Relaxed crystal structures

MgSiO2(OH)2 (P21/c), relaxed in r2SCAN+rVV10:
{"group": "P2_1/c", "cell": {"a": 5.607, "b": 4.169, "c": 5.338, "beta": 115.66}, "sites": [["Mg", "2a", 0, 0, 0], ["Si", "2d", 0.5, 0, 0.5], ["O", "4e", 0.7889, 0.2661, 0.1492], ["O", "4e", 0.3506, 0.2274, 0.691], ["H", "4e", 0.7304, 0.0553, 0.216]]}

Mg6O5(OH)2 (R-3m), relaxed in r2SCAN+rVV10:
{"group": "R-3m", "cell": {"a": 2.998, "c": 50.297}, "sites": [["Mg", "6c", 0, 0, 0.3093], ["Mg", "6c", 0, 0, 0.072], ["Mg", "6c", 0, 0, 0.4535], ["O", "3a", 0, 0, 0], ["O", "6c", 0, 0, 0.3813], ["O", "6c", 0, 0, 0.2373], ["O", "6c", 0, 0, 0.1413], ["H", "6c", 0, 0, 0.1603]]}

MgGeO2(OH)2 (P21/c), relaxed in r2SCAN+rVV10:
{"group": "P2_1/c", "cell": {"a": 5.759, "b": 4.285, "c": 5.543, "beta": 116.24}, "sites": [["Mg", "2a", 0, 0, 0], ["Ge", "2d", 0.5, 0, 0.5], ["O", "4e", 0.8029, 0.2546, 0.1607], ["O", "4e", 0.3403, 0.2308, 0.686], ["H", "4e", 0.7425, 0.0553, 0.222]]}

MgMnO2(OH)2 (P21/c), relaxed in r2SCAN+rVV10:
{"group": "P2_1/c", "cell": {"a": 5.735, "b": 4.296, "c": 5.549, "beta": 116.54}, "sites": [["Mg", "2a", 0, 0, 0], ["Mn", "2d", 0.5, 0, 0.5], ["O", "4e", 0.8047, 0.2515, 0.1623], ["O", "4e", 0.3429, 0.2321, 0.6859], ["H", "4e", 0.7404, 0.0562, 0.2216]]}

MgGeO2(OH)2 (Pm), relaxed in r2SCAN+rVV10:
{"group": "Pm", "cell": {"a": 4.857, "b": 2.945, "c": 4.365, "beta": 87.52}, "sites": [["Mg", "1a", 0, 0, 0], ["Ge", "1b", 0.498, 0.5, 0.5464], ["O", "1a", 0.3681, 0, 0.2766], ["O", "1a", 0.6369, 0, 0.7671], ["O", "1b", 0.1671, 0.5, 0.7449], ["O", "1b", 0.8343, 0.5, 0.2972], ["H", "1a", 0.4847, 0, 0.0757], ["H", "1b", 0.971, 0.5, 0.469]]}

MgNiO2(OH)2 (P21/c), relaxed in r2SCAN+rVV10:
{"group": "P2_1/c", "cell": {"a": 5.672, "b": 4.255, "c": 5.491, "beta": 116.35}, "sites": [["Mg", "2a", 0, 0, 0], ["Ni", "2d", 0.5, 0, 0.5], ["O", "4e", 0.8017, 0.259, 0.1591], ["O", "4e", 0.3416, 0.2271, 0.69], ["H", "4e", 0.7325, 0.0607, 0.2161]]}

NiO2 (P42/mnm), no spin, relaxed in r2SCAN+rVV10:
{"group": "P4_2/mnm", "cell": {"a": 4.24, "c": 2.867}, "sites": [["Ni", "2a", 0, 0, 0], ["O", "4f", 0.306, 0.306, 0]]}

NiO2 (Pnnm), no spin, relaxed in r2SCAN+rVV10:
{"group": "Pnnm", "cell": {"a": 4.165, "b": 4.311, "c": 2.824}, "sites": [["Ni", "2a", 0, 0, 0], ["O", "4g", 0.2605, 0.3493, 0]]}

MgGeO2(OH)2 (P21/c), relaxed in r2SCAN:
{"group": "P2_1/c", "cell": {"a": 5.777, "b": 4.295, "c": 5.554, "beta": 116.19}, "sites": [["Mg", "2a", 0, 0, 0], ["Ge", "2d", 0.5, 0, 0.5], ["O", "4e", 0.8024, 0.2549, 0.1607], ["O", "4e", 0.3407, 0.2307, 0.6864], ["H", "4e", 0.742, 0.0565, 0.2215]]}
